Relaxed point defects in Al17P18H3 (R3m)

Each is one defect in a periodic cell, named by the atoms that it adds and removes. Nearby atoms may have rearranged, and its site needn't be the most stable one. Unless it was free, the lattice is the bulk crystal's, which may come from another functional.

H in place of one P atom (Al34H7P35, charge -3, atomic moments summing to 0.3 μB), loosely relaxed in r2SCAN:
76
Lattice="-5.8186 -10.0782 0 -11.6373 0 0 0 -6.7188 -12.7474" pbc="T T T"
Al -7.939 -13.818 -12.713
Al -3.887 -13.376 -12.742
P -11.659 -13.462 -10.444
P -15.522 -13.442 -10.352
P -9.744 -10.077 -10.385
P -5.839 -10.059 -10.374
P -13.586 -10.049 -10.389
P -11.66 -6.721 -10.366
P -7.778 -6.697 -10.363
P -3.88 -6.678 -10.392
P -7.79 -13.451 -10.32
Al -7.786 -11.198 -9.658
Al -5.791 -7.795 -9.653
Al -5.845 -14.55 -9.571
Al -13.517 -14.513 -9.564
Al -9.787 -14.53 -9.563
Al -11.673 -11.289 -9.638
Al -3.876 -11.18 -9.644
Al -9.714 -7.837 -9.582
Al -1.998 -7.815 -9.575
P -7.925 -11.281 -7.257
P -15.37 -11.289 -7.238
P -11.683 -11.21 -7.215
P -13.587 -7.822 -7.166
P -9.708 -7.84 -7.17
P -5.832 -7.625 -7.248
P -11.647 -4.475 -7.162
P -7.78 -4.493 -7.15
P -3.902 -4.447 -7.148
H -4.847 -10.648 -6.653
H -5.789 -8.918 -6.683
H -6.862 -10.606 -6.627
Al -9.788 -10.095 -6.395
Al -13.544 -10.056 -6.344
Al -11.645 -6.716 -6.337
Al -7.813 -6.697 -6.288
Al -3.862 -6.66 -6.349
Al -9.7 -3.413 -6.319
Al -5.856 -3.356 -6.336
Al -1.967 -3.394 -6.328
P -9.728 -10.181 -4.056
P -5.834 -10.087 -4.083
P -13.605 -10.089 -3.967
P -11.655 -6.694 -3.954
P -3.939 -6.718 -3.968
P -9.722 -3.356 -3.953
P -1.973 -3.339 -3.961
P -7.823 -6.778 -3.904
P -5.889 -3.378 -3.937
Al -15.606 -11.159 -3.172
Al -7.707 -11.141 -3.17
Al -9.771 -7.966 -3.221
Al -5.847 -7.942 -3.155
Al -13.607 -7.828 -3.231
Al -3.914 -4.464 -3.165
Al -11.663 -11.206 -3.106
Al -7.82 -4.524 -3.095
Al -11.673 -4.423 -3.093
H -9.998 -8.473 -1.644
P -13.651 -7.868 -0.839
P -5.757 -7.821 -0.774
P -3.913 -4.41 -0.779
P -11.728 -4.349 -0.791
P -9.646 -1.114 -0.782
P -1.997 -0.963 -0.793
P -7.823 -4.63 -0.721
P -5.698 -1.02 -0.738
H -10.528 -6.216 -0.559
H -12.489 -7.205 -0.397
H -10.054 -6.831 -0.377
Al -9.459 -9.427 -0.068
Al -9.759 -3.382 -0.06
Al -5.914 -3.315 -0.054
Al -1.957 -3.221 -0.053
Al -17.431 -10.072 -0.047
Al -7.702 -0.032 -0.014

H in place of one P atom (Al34H7P35, charge -5, atomic moments summing to 0.3 μB), loosely relaxed in r2SCAN:
76
Lattice="-5.8186 -10.0782 0 -11.6373 0 0 0 -6.7188 -12.7474" pbc="T T T"
Al -3.863 -13.378 -12.721
P -11.663 -13.449 -10.387
P -7.788 -13.449 -10.367
P -9.749 -10.085 -10.389
P -13.584 -10.034 -10.384
P -11.645 -6.709 -10.371
P -7.773 -6.703 -10.358
P -3.881 -6.659 -10.411
P -15.521 -13.441 -10.343
P -5.845 -10.092 -10.335
Al -5.856 -14.536 -9.559
Al -11.676 -11.268 -9.575
Al -7.824 -11.227 -9.553
Al -9.708 -7.851 -9.569
Al -5.781 -7.801 -9.63
Al -1.986 -7.796 -9.573
Al -13.528 -14.515 -9.533
Al -9.766 -14.521 -9.534
Al -3.844 -11.189 -9.542
P -7.92 -11.263 -7.237
P -15.366 -11.242 -7.235
P -11.657 -11.181 -7.169
P -9.692 -7.851 -7.164
P -13.553 -7.819 -7.16
P -5.787 -7.659 -7.25
P -11.65 -4.457 -7.153
P -7.796 -4.515 -7.135
P -3.903 -4.482 -7.129
H -6.309 -10.389 -6.77
H -5.478 -10.307 -6.751
H -5.783 -9.096 -6.846
Al -15.508 -13.382 -6.389
Al -11.677 -13.431 -6.377
Al -7.808 -13.394 -6.389
Al -13.587 -10.099 -6.393
Al -9.714 -10.131 -6.395
Al -3.86 -6.696 -6.362
Al -11.619 -6.703 -6.34
Al -7.753 -6.731 -6.334
P -13.588 -10.103 -3.991
P -9.715 -10.125 -4.021
P -5.822 -10.078 -4.025
P -3.895 -6.728 -3.967
P -5.881 -3.38 -3.96
P -9.703 -3.345 -3.99
P -1.969 -3.338 -3.994
P -7.774 -6.778 -3.947
P -11.606 -6.706 -3.933
Al -15.592 -11.158 -3.183
Al -7.706 -11.138 -3.188
Al -5.818 -7.933 -3.16
Al -13.562 -7.85 -3.245
Al -3.899 -4.465 -3.191
Al -11.648 -11.207 -3.122
Al -9.701 -7.939 -3.062
Al -7.813 -4.532 -3.133
Al -11.66 -4.41 -3.132
H -10.249 -8.62 -1.554
P -13.647 -7.9 -0.842
P -5.734 -7.807 -0.775
P -3.908 -4.422 -0.794
P -11.748 -4.312 -0.826
P -9.658 -1.123 -0.784
P -5.746 -1.108 -0.751
P -2.012 -0.956 -0.806
P -7.841 -4.645 -0.747
H -10.606 -6.32 -0.528
H -12.482 -7.276 -0.343
H -10.234 -6.902 -0.229
Al -5.801 -10.066 -0.056
Al -9.45 -9.38 -0.104
Al -9.773 -3.388 -0.052
Al -7.932 -7.106 -0.036
Al -5.919 -3.365 -0.004
Al -1.972 -3.208 -0.038
Al -7.709 -0.065 -0.007
